Relaxed surfaces of HgTiO3 (R-3c)

Miller indices refer to the conventional cell with roughly a = 5.4 Å, c = 13.6 Å. A slab's termination, or an adsorbate's site, needn't be the most stable one. Unless it was free, the lattice is the bulk crystal's, which may come from another functional.

A (01-15) slab (20 Hg, 60 O and 20 Ti atoms), relaxed in r2SCAN with the first 36 atoms held:
100
Lattice="9.399 0 0 -3.0854 10.319 0 0 0 26.4743" pbc="T T F"
O 3.078 4.901 11.079
O 1.535 10.061 11.079
Ti 4.914 4.28 11.471
Ti 3.371 9.439 11.471
O 6.749 3.658 11.863
O 5.207 8.817 11.863
O 2.435 1.197 12.06
Hg 1.792 3.346 12.06
O 0.892 6.356 12.06
Hg 0.25 8.506 12.06
O 6.877 0.886 12.256
O 5.335 6.045 12.256
Ti 8.07 2.413 12.648
Ti 6.528 7.573 12.648
O -0.136 3.941 13.041
O -1.678 9.1 13.041
Hg 4.949 1.48 13.237
O 4.307 3.629 13.237
Hg 3.407 6.639 13.237
O 2.764 8.789 13.237
O -0.008 1.168 13.434
O -1.55 6.328 13.434
Ti 1.828 0.547 13.826
Ti 0.285 5.706 13.826
O 2.121 5.084 14.218
O 0.579 10.244 14.218
O 7.206 2.624 14.415
Hg 6.563 4.773 14.415
O 5.663 7.783 14.415
Hg 5.021 9.932 14.415
O 2.249 2.312 14.611
O 0.706 7.472 14.611
Ti 3.442 3.84 15.003
Ti 1.9 8.999 15.003
O 6.178 0.208 15.396
O 4.635 5.367 15.396
O 5.006 4.435 7.034
O 3.529 9.761 7.131
Hg 3.048 4.029 7.286
O 1.013 3.764 7.362
Hg 0.248 5.722 7.56
Hg 1.763 8.959 7.837
O 7.395 6.326 8.048
O -0.342 1.24 8.148
Ti 6.357 4.839 8.2
Ti 4.93 10.083 8.242
O 0.115 7.793 8.286
O 7.512 3.425 8.503
O 5.994 8.529 8.512
O 4.315 0.899 8.583
Hg 6.012 2.013 8.617
O 2.621 6.171 8.585
Hg 4.408 7.164 8.739
Ti 0.347 2.742 9.073
Ti -1.61 8.082 9.163
O 1.953 2.177 9.482
O -1.076 9.712 9.747
O 0.535 4.774 9.833
O 5.497 5.023 9.765
O 4.089 10.164 9.793
Ti 3.466 1.084 10.234
Ti 1.947 6.083 10.387
O 4.419 2.571 10.732
O 2.818 7.732 10.706
O -0.394 2.287 10.843
O -1.892 7.333 10.805
Hg -1.319 5.081 10.903
Hg 0.24 0.132 10.993
Hg 0.246 2.925 15.476
Hg -1.232 7.892 15.537
O -0.404 5.07 15.632
O -1.917 10.12 15.639
O 4.778 2.667 15.754
O 3.279 7.875 15.782
Ti 6.396 1.959 16.218
Ti 4.927 6.995 16.172
O 8.561 1.368 16.71
O 2.487 4.048 16.717
O 6.852 6.575 16.652
O 0.868 9.251 16.685
O 7.07 3.672 16.968
Ti 0.412 0.182 17.227
Ti -1.294 5.009 17.367
O 5.465 9.124 17.552
Hg 2.187 6.429 17.687
Hg 3.813 1.328 17.88
O 5.829 1.336 17.903
O 4.241 6.555 17.87
O 1.745 1.568 17.977
O 0.162 6.822 17.954
Ti 1.8 3.448 18.248
O 0.129 4.141 18.306
Ti 0.336 8.642 18.259
Hg 3.577 9.344 18.362
O -1.435 9.277 18.584
Hg 6.989 7.467 18.99
O 6.899 5.412 19.117
Hg 5.005 4.621 19.17
O 1.746 9.085 19.293
O 3.12 3.893 19.421

A (11-26) slab (12 Hg, 36 O and 12 Ti atoms), relaxed in r2SCAN with the first 22 atoms held:
60
Lattice="7.7034 0 0 -3.7646 8.5339 0 0 0 25.1226" pbc="T T F"
Hg 2.274 1.003 10.824
Hg 6.126 1.003 10.824
O 0.078 5.132 11.114
O 0.706 2.435 11.548
O -1.49 7.414 11.548
Ti 0.435 6.988 11.693
Ti 4.287 6.988 11.693
O 3.929 3.008 11.838
O 2.361 6.563 11.838
O 4.558 0.311 12.271
Hg -1.49 4.44 12.561
Hg 2.361 4.44 12.561
O 0.078 0.034 12.851
O 6.213 2.316 13.285
O 4.645 5.871 13.285
Ti 0.435 1.891 13.43
Ti 4.287 1.891 13.43
O 2.361 1.466 13.575
O 0.165 6.445 13.575
O 0.793 3.748 14.009
Hg -1.403 7.876 14.298
Hg 2.448 7.876 14.298
O 4.983 0.122 7.295
O 3.429 6.729 7.441
Hg 6.001 2.407 7.54
O -0.013 1.267 7.581
Hg 1.797 5.677 7.899
O 4.626 3.868 8.04
O -1.666 7.795 8.02
Hg -1.917 5.659 8.191
Ti -3.517 8.172 8.205
O 0.155 4.555 8.322
Ti 0.074 8.527 8.531
O 3.8 1.63 9.397
O 2.262 3.819 9.794
O 0.726 7.438 9.853
Ti 4.068 3.673 9.963
O 6.245 3.058 10.069
Ti 0.32 3.723 10.054
O 3.952 8.151 10.053
O 4.513 5.386 10.521
O 4.061 3.494 14.602
O 4.622 0.728 15.069
Ti 0.551 5.157 15.069
O 2.33 5.821 15.053
Ti 4.507 5.206 15.159
O 0.145 1.442 15.269
O -1.391 5.061 15.328
O -2.929 7.25 15.726
Ti 0.797 0.353 16.592
O 0.716 4.325 16.8
Ti 4.387 0.708 16.917
Hg 2.788 3.221 16.932
O 2.537 1.085 17.102
O 3.948 5.012 17.082
Hg -0.926 3.203 17.224
O 0.883 7.612 17.541
Hg 2.573 6.472 17.583
O 5.145 2.15 17.682
O 7.356 0.224 17.827

A (01-15) slab (10 Hg, 30 O and 10 Ti atoms), relaxed in r2SCAN with the first 17 atoms held:
50
Lattice="5.3852 0 0 2.6926 9.0051 0 0 0 26.2778" pbc="T T F"
O 1.571 4.353 11.079
Ti 2.693 5.934 11.471
O 3.814 7.514 11.863
Hg 2.693 2.676 12.06
O 4.936 2.676 12.06
O 6.507 6.843 12.256
Ti 5.385 8.423 12.648
O 1.571 0.999 13.041
O 3.142 5.166 13.237
Hg 5.385 5.166 13.237
O 4.264 0.327 13.434
Ti 5.385 1.908 13.826
O 1.122 3.489 14.218
Hg 2.693 7.656 14.415
O 4.936 7.656 14.415
O 3.814 2.817 14.611
Ti 2.693 4.398 15.003
O 2.606 6.198 7.014
O 2.228 2.17 7.279
Hg 2.422 4.196 7.273
Hg 5.691 1.506 7.441
O 4.244 0.11 7.953
Ti 2.636 7.557 8.202
O 5.701 4.337 8.545
O 4.367 8.189 8.486
Hg 5.204 6.302 8.66
Ti 2.836 1.121 9.227
O 3.942 2.457 9.479
O 2.196 6.797 9.726
O 1.203 1.809 9.851
Ti 5.367 3.644 10.292
O 4.215 4.999 10.724
O 3.195 0.202 10.827
Hg 5.447 0.26 10.977
O 6.871 5.993 15.364
Hg 2.79 1.062 15.521
O 0.474 0.993 15.616
O 4.087 5.418 15.798
Ti 5.437 6.759 16.242
O 2.152 3.475 16.648
O 6.395 8.49 16.762
Ti 5.415 0.376 17.262
O 3.529 7.72 17.4
Hg 5.198 3.898 17.712
O 5.75 5.871 17.839
O 4.248 2.031 17.863
Ti 2.523 2.682 18.209
O 1.309 1.332 18.332
Hg 2.839 5.997 18.335
O 2.519 4.171 19.255

A (10-14) slab (8 Hg, 24 O and 8 Ti atoms), relaxed in r2SCAN with the first 16 atoms held:
40
Lattice="5.3852 0 0 0 7.7034 0 0 0 25.2519" pbc="T T F"
Ti 0 0.174 11.25
O 0.449 2.1 11.25
Hg 2.693 2.1 11.25
Ti 0 4.026 11.25
Hg 2.693 5.952 11.25
O 4.936 5.952 11.25
O 3.814 3.668 12.396
O 1.571 7.52 12.396
O 4.264 0.445 12.856
O 1.122 4.296 12.856
Ti 2.693 0.087 14.002
Hg 0 2.013 14.002
O 2.243 2.013 14.002
Ti 2.693 3.939 14.002
Hg 0 5.865 14.002
O 3.142 5.865 14.002
O 4.498 0.259 7.527
O 0.887 4.111 7.527
Hg 5.379 2.179 7.718
Hg 0.006 6.03 7.718
O 2.507 2.061 8.224
O 2.878 5.912 8.224
Ti 2.792 0.286 8.682
Ti 2.593 4.138 8.682
O 4.172 3.795 9.645
O 1.213 7.647 9.645
O 3.816 0.501 10.168
O 1.569 4.352 10.168
O 4.261 3.612 15.083
O 1.124 7.464 15.083
O 3.905 0.317 15.607
O 1.48 4.169 15.607
Ti 5.285 3.826 16.569
Ti 0.1 7.678 16.569
O 0.186 2.052 17.028
O 5.2 5.904 17.028
Hg 2.699 1.934 17.534
Hg 2.687 5.786 17.534
O 1.805 0.002 17.725
O 3.58 3.854 17.725

A (02-21) slab (20 Hg, 60 O and 20 Ti atoms), relaxed in r2SCAN with the first 36 atoms held:
100
Lattice="9.6107 0 0 3.0175 10.339 0 0 0 26.1925" pbc="T T F"
O 8.661 4.251 11.181
O 10.169 9.42 11.181
Ti 6.454 0.921 11.372
Ti 7.962 6.091 11.372
O 5.755 2.762 11.564
O 7.264 7.931 11.564
O 0.698 2.133 11.947
Hg 1.579 5.149 11.947
O 2.207 7.303 11.947
Hg 3.087 10.319 11.947
O 4.875 0.214 12.33
O 6.384 5.383 12.33
Ti 4.805 4.207 12.522
Ti 6.314 9.377 12.522
O 3.227 3.032 12.713
O 4.736 8.201 12.713
O 7.404 1.112 13.096
Hg 8.032 3.266 13.096
O 8.912 6.282 13.096
Hg 9.541 8.435 13.096
O 2.347 0.484 13.48
O 3.855 5.653 13.48
Ti 1.648 2.324 13.671
Ti 3.157 7.493 13.671
O 10.561 4.164 13.862
O 12.07 9.334 13.862
Hg 4.875 1.382 14.246
O 5.504 3.536 14.246
Hg 6.384 6.552 14.246
O 7.012 8.705 14.246
O 9.681 1.616 14.629
O 11.189 6.786 14.629
Ti 8.102 0.44 14.82
Ti 9.611 5.61 14.82
O 8.032 4.434 15.011
O 9.541 9.604 15.011
O 7.633 6.089 7.12
O 6.195 1.032 7.178
O 3.317 9.592 7.339
Hg 8.041 0.208 7.423
Hg 2.816 7.593 7.538
Hg 9.519 5.712 7.849
O 3.116 0.432 7.993
O 4.55 5.68 8.018
Ti 4.723 1.27 8.203
O 1.985 5.777 8.172
Ti 6.209 6.415 8.177
O 4.374 3.063 8.643
O 8.672 3.47 8.627
O 5.924 8.192 8.64
O 10.105 8.534 8.647
Ti 4.627 10.064 8.931
Ti 3.284 4.554 9.112
Hg 8.015 8.616 9.058
O 0.749 1.211 9.233
Hg 6.594 3.485 9.452
O 5.299 0.651 9.777
O 1.786 3.696 9.845
O 6.819 5.81 9.772
O 3.148 8.67 9.874
Ti 9.45 2.777 10.077
Ti 10.917 8.064 10.281
O 7.971 1.564 10.452
O 9.593 6.675 10.46
O 4.016 4.997 10.732
Hg 4.743 7.185 10.74
O 5.458 10.039 10.734
Hg 3.014 1.82 10.851
Hg 3.374 4.532 15.353
O 2.75 2.424 15.454
O 4.223 7.769 15.459
Hg 4.758 10.008 15.458
O 7.164 1.815 15.743
O 8.566 6.981 15.727
Ti 8.142 8.902 15.913
Ti 6.63 3.565 16.064
O 3.908 0.056 16.314
O 5.408 5.474 16.314
O 10.504 4.83 16.409
O 11.85 9.895 16.439
Hg 10.847 7.798 16.779
O 4.998 2.8 16.962
Ti 4.629 6.982 17.068
Ti 3.479 2.01 17.248
Hg 9.359 2.655 17.325
O 1.223 1.164 17.574
O 7.658 3.808 17.566
O 2.935 6.333 17.611
O 9.002 8.809 17.559
Ti 1.703 4.963 17.996
O 6.347 7.308 18.027
Ti 3.073 10.137 18.029
O 2.591 3.385 18.204
O 4.143 8.678 18.166
Hg 8.115 6.191 18.308
Hg 6.575 9.298 18.662
Hg 6.317 0.629 18.852
O 4.246 0.904 18.867
O 9.922 5.475 19.011
O 8.295 0.307 19.119

A (10-11) slab (12 Hg, 36 O and 12 Ti atoms), relaxed in r2SCAN with the first 22 atoms held:
60
Lattice="5.5083 0 0 -0.2435 9.3959 0 0 0 27.9388" pbc="T T F"
Ti 2.632 1.611 11.763
Ti 5.265 6.309 11.763
O 1.036 0.705 12.498
O 3.668 5.403 12.498
O 3.79 0.448 12.866
Hg 5.326 3.189 12.866
O 0.914 5.146 12.866
Hg 2.45 7.887 12.866
O 2.572 2.931 13.234
O 5.204 7.629 13.234
Ti 5.387 0.068 13.969
Ti 2.511 4.766 13.969
O 5.326 1.903 14.704
O 2.45 6.601 14.704
Hg 2.572 1.646 15.073
O 4.107 4.386 15.073
Hg 5.204 6.344 15.073
O 1.231 9.084 15.073
O 1.353 4.129 15.441
O 3.986 8.827 15.441
Ti 5.265 3.223 16.176
Ti 2.389 7.921 16.176
O -0.086 7.241 6.421
O 1.334 0.766 6.897
Hg 0.606 5.626 7.423
Ti 0.421 8.6 7.506
Hg 2.846 1.814 7.67
O 1.912 7.774 8.233
O 4.423 2.852 8.307
O 1.423 4.19 8.578
O 4.552 8.908 8.737
Ti -0.062 3.391 9.666
Ti 2.762 8.097 9.795
O 2.585 0.351 10.272
O 4.976 5.036 10.263
Hg 2.587 4.821 10.497
Hg 0.036 0.268 10.594
O 1.436 2.73 10.706
O 4.16 7.48 10.838
O 1.485 7.086 10.913
O 4.262 2.43 11.027
O 0.76 7.103 16.912
O 3.536 2.446 17.026
O 0.861 2.052 17.101
O 3.586 6.803 17.233
Hg 4.985 9.264 17.345
Hg 2.434 4.712 17.441
O 0.045 4.496 17.676
O 2.436 9.181 17.667
Ti 2.26 1.435 18.144
Ti 5.083 6.142 18.273
O 0.469 0.624 19.202
O 3.598 5.343 19.361
O 0.598 6.68 19.632
O 3.109 1.759 19.705
Hg 2.175 7.718 20.268
Ti 4.6 0.933 20.433
Hg 4.415 3.906 20.516
O 3.688 8.767 21.042
O 5.107 2.291 21.517
